Relaxed structures: P63mc CdS(11-20) on I-42d ZnCN2(110)

2 cells of CdS(11-20) on 3 of ZnCN2(110), with [0001] along [1-1-1]; the film is strained by +4.0% and −0.6% in the plane and −2.0% along its normal. The learned potential PET-MAD placed the film on the substrate, for up to three pairs of terminations. DFT then relaxed up to 6 Å on each side of the interface, with the rest of the substrate held and the rest of the film rigid, and the same atoms of each slab alone.

The strained slab of P63mc CdS(11-20) alone (36 Cd and 36 S atoms), relaxed in r2SCAN+rVV10:
72
Lattice="-2.7246 6.1467 0 -13.6229 -6.1467 0 0 0 30.24" pbc="T T F"
S -11.709 -1.819 6.894
S -4.898 1.254 6.894
S -10.688 2.323 6.896
S -3.876 5.397 6.896
Cd -10.333 -3.754 7.518
Cd -3.522 -0.681 7.518
Cd -10.184 0.001 7.511
Cd -3.372 3.074 7.511
Cd -13.13 -1.632 8.949
Cd -6.318 1.441 8.949
Cd -7.163 -2.632 8.951
Cd -0.351 0.441 8.951
S -8.211 -0.285 9.053
S -14.155 0.724 9.052
S -1.399 2.788 9.053
S -7.343 3.797 9.052
S -11.604 -1.825 11.035
S -4.793 1.249 11.035
S -10.761 2.245 11.034
S -3.95 5.318 11.034
Cd -10.577 -4.167 11.111
Cd -3.765 -1.094 11.111
Cd -9.725 -0.093 11.104
Cd -2.913 2.98 11.104
Cd -7.169 -2.668 13.086
Cd -13.099 -1.656 13.088
S -8.179 -0.314 13.088
Cd -0.358 0.405 13.086
S -14.168 0.67 13.087
Cd -6.287 1.417 13.088
S -1.368 2.76 13.088
S -7.357 3.744 13.087
Cd -10.575 -4.205 15.12
S -11.585 -1.85 15.122
Cd -3.763 -1.132 15.12
Cd -9.693 -0.12 15.122
S -4.773 1.223 15.122
S -10.763 2.207 15.12
Cd -2.882 2.954 15.122
S -3.951 5.28 15.12
Cd -7.169 -2.668 17.154
Cd -13.099 -1.656 17.156
S -8.179 -0.314 17.156
Cd -0.358 0.405 17.154
S -14.168 0.67 17.154
Cd -6.287 1.417 17.156
S -1.368 2.76 17.156
S -7.357 3.744 17.154
Cd -10.582 -4.169 19.135
Cd -3.77 -1.095 19.135
Cd -9.729 -0.096 19.136
Cd -2.918 2.977 19.136
S -11.607 -1.829 19.21
S -4.796 1.245 19.21
S -10.766 2.239 19.202
S -3.954 5.313 19.202
S -8.213 -0.299 21.188
S -14.162 0.712 21.188
S -1.401 2.775 21.188
S -7.35 3.786 21.188
Cd -7.171 -2.645 21.289
Cd -13.137 -1.642 21.294
Cd -0.36 0.429 21.289
Cd -6.326 1.431 21.294
Cd -10.338 -3.774 22.727
Cd -3.527 -0.7 22.727
Cd -10.185 -0.017 22.724
Cd -3.374 3.056 22.724
S -11.711 -1.834 23.346
S -4.9 1.24 23.346
S -10.691 2.305 23.344
S -3.879 5.379 23.344
